Relaxed structures: In0.5Ga0.5P/Al0.5Ga0.5As on AlP0.75Sb0.25(001)

Each layer is strained to the substrate's lattice, and an alloy is one quasirandom cell.

Bulk In0.5Ga0.5P, strained in its (001) plane (In0.5Ga0.5P), relaxed in r2SCAN+rVV10:
{"group": "C2", "cell": {"a": 11.278, "b": 11.278, "c": 11.354, "beta": 90.0}, "sites": [["Ga", "4c", 0.1199, 0.625, 0.8699], ["Ga", "4c", 0.1211, 0.625, 0.3799], ["Ga", "4c", 0.125, 0.3798, 0.619], ["Ga", "4c", 0.125, 0.8702, 0.6211], ["In", "4c", 0.1251, 0.8705, 0.1301], ["In", "4c", 0.1251, 0.3795, 0.1294], ["In", "4c", 0.1293, 0.1251, 0.3796], ["In", "4c", 0.1303, 0.1249, 0.8702], ["P", "2a", 0, 0.2493, 0], ["P", "2a", 0, 0.7364, 0], ["P", "2b", 0, 0.2635, 0.5], ["P", "2b", 0, 0.7495, 0.5], ["P", "4c", 0.0063, 0.5068, 0.7399], ["P", "4c", 0.0072, 0.9933, 0.7396], ["P", "4c", 0.2364, 0.7501, 0.7499], ["P", "4c", 0.2429, 0.5068, 0.9892], ["P", "4c", 0.2435, 0.4932, 0.4905], ["P", "4c", 0.2499, 0.2504, 0.7296]]}

Bulk Al0.5Ga0.5As, strained in its (001) plane (Al0.5Ga0.5As), relaxed in r2SCAN+rVV10:
{"group": "C2", "cell": {"a": 11.278, "b": 11.278, "c": 11.35, "beta": 90.0}, "sites": [["Al", "4c", 0.125, 0.8749, 0.1255], ["Al", "4c", 0.1251, 0.3751, 0.1248], ["Al", "4c", 0.1251, 0.125, 0.3751], ["Al", "4c", 0.1251, 0.125, 0.8748], ["As", "2a", 0, 0.2499, 0], ["As", "2a", 0, 0.7502, 0], ["As", "2b", 0, 0.2499, 0.5], ["As", "2b", 0, 0.75, 0.5], ["As", "4c", 0, 0.0001, 0.2501], ["As", "4c", 0.0001, 0.4999, 0.2501], ["As", "4c", 0.2499, 0.25, 0.25], ["As", "4c", 0.2499, 0, 0.0001], ["As", "4c", 0.2499, 0.0001, 0.5001], ["As", "4c", 0.25, 0.25, 0.7498], ["Ga", "4c", 0.1248, 0.625, 0.8748], ["Ga", "4c", 0.1248, 0.625, 0.3752], ["Ga", "4c", 0.125, 0.3752, 0.6246], ["Ga", "4c", 0.1251, 0.8748, 0.6249]]}

A superlattice of the two layers (12 Al, 24 As, 24 Ga, 12 In and 24 P atoms), relaxed in r2SCAN:
96
Lattice="7.9748 0 0 0 7.9748 0 0 0 34.0599" pbc="T T T"
Ga 4.002 4.006 0.628
Ga 7.953 4.012 0.63
Ga 4.009 7.954 0.652
In 7.954 7.961 0.686
P 1.993 3.994 1.901
P 2.114 0.004 2.032
P 5.973 4.071 1.982
P 5.861 7.883 2.113
In 2.041 2.042 3.502
In 5.942 2.031 3.502
In 2.03 5.943 3.502
Ga 5.937 5.936 3.46
P 7.853 5.976 4.835
P 0.004 1.988 4.969
P 4.104 5.871 4.962
P 3.993 2.108 5.097
Ga 4.032 4.031 6.446
In 7.938 4.025 6.435
In 4.025 7.938 6.442
In 7.929 7.928 6.44
P 2.103 4.098 7.804
P 5.876 3.992 7.921
P 1.991 7.862 7.923
P 5.976 0.005 8.041
In 2.03 2.03 9.278
Ga 5.94 2.036 9.296
Ga 2.034 5.94 9.269
Ga 5.947 5.949 9.282
P 0.002 5.868 10.529
P 7.866 2.113 10.642
P 3.992 5.974 10.651
P 4.094 1.995 10.764
Ga 4.019 4.023 12.028
Ga 7.933 4.032 12.006
Ga 4.029 7.934 12.028
In 7.94 7.94 11.982
P 2.087 0 13.345
P 1.984 3.994 13.267
P 5.98 4.104 13.395
P 5.896 7.858 13.473
In 2.011 2.019 14.838
In 5.965 2.014 14.839
In 2.007 5.962 14.845
Ga 5.96 5.96 14.878
P 4.073 5.962 16.317
P 7.882 5.977 16.283
P 3.99 2.009 16.396
P 7.974 1.995 16.363
Ga 7.955 4.004 17.636
Ga 4.007 7.957 17.645
Al 7.957 7.956 17.623
Ga 4.006 4.004 17.671
As 1.987 7.952 19.036
As 5.989 0 19.075
As 1.985 4.006 19.052
As 5.989 3.984 19.091
Al 1.991 1.989 20.446
Al 5.982 1.989 20.496
Al 1.991 5.982 20.479
Ga 5.982 5.982 20.491
As 0.012 1.99 21.893
As 3.975 1.989 21.889
As 0.004 5.983 21.906
As 3.983 5.984 21.901
Al 0.003 0 23.318
Al 3.985 0.001 23.32
Al 0.004 3.985 23.311
Ga 3.986 3.987 23.315
As 1.992 0.001 24.734
As 5.983 0.001 24.729
As 1.992 3.984 24.735
As 5.984 3.984 24.731
Al 1.991 1.991 26.151
Ga 5.982 1.992 26.154
Ga 1.993 5.98 26.151
Ga 5.982 5.981 26.151
As 0.002 1.99 27.573
As 3.985 1.985 27.56
As 0.002 5.984 27.577
As 3.986 5.988 27.565
Al 0.002 0.003 28.998
Ga 3.988 0.002 28.995
Ga 0.002 3.986 28.99
Ga 3.988 3.985 28.96
As 1.993 0.011 30.427
As 5.983 0.004 30.414
As 2.015 3.976 30.398
As 5.963 3.981 30.386
Al 5.964 2.005 31.825
Al 2.012 5.969 31.807
Ga 5.963 5.967 31.808
Al 2.014 2.007 31.855
As 7.958 2.078 33.213
As 0.001 5.907 33.175
As 4.008 1.988 33.291
As 3.987 5.985 33.25
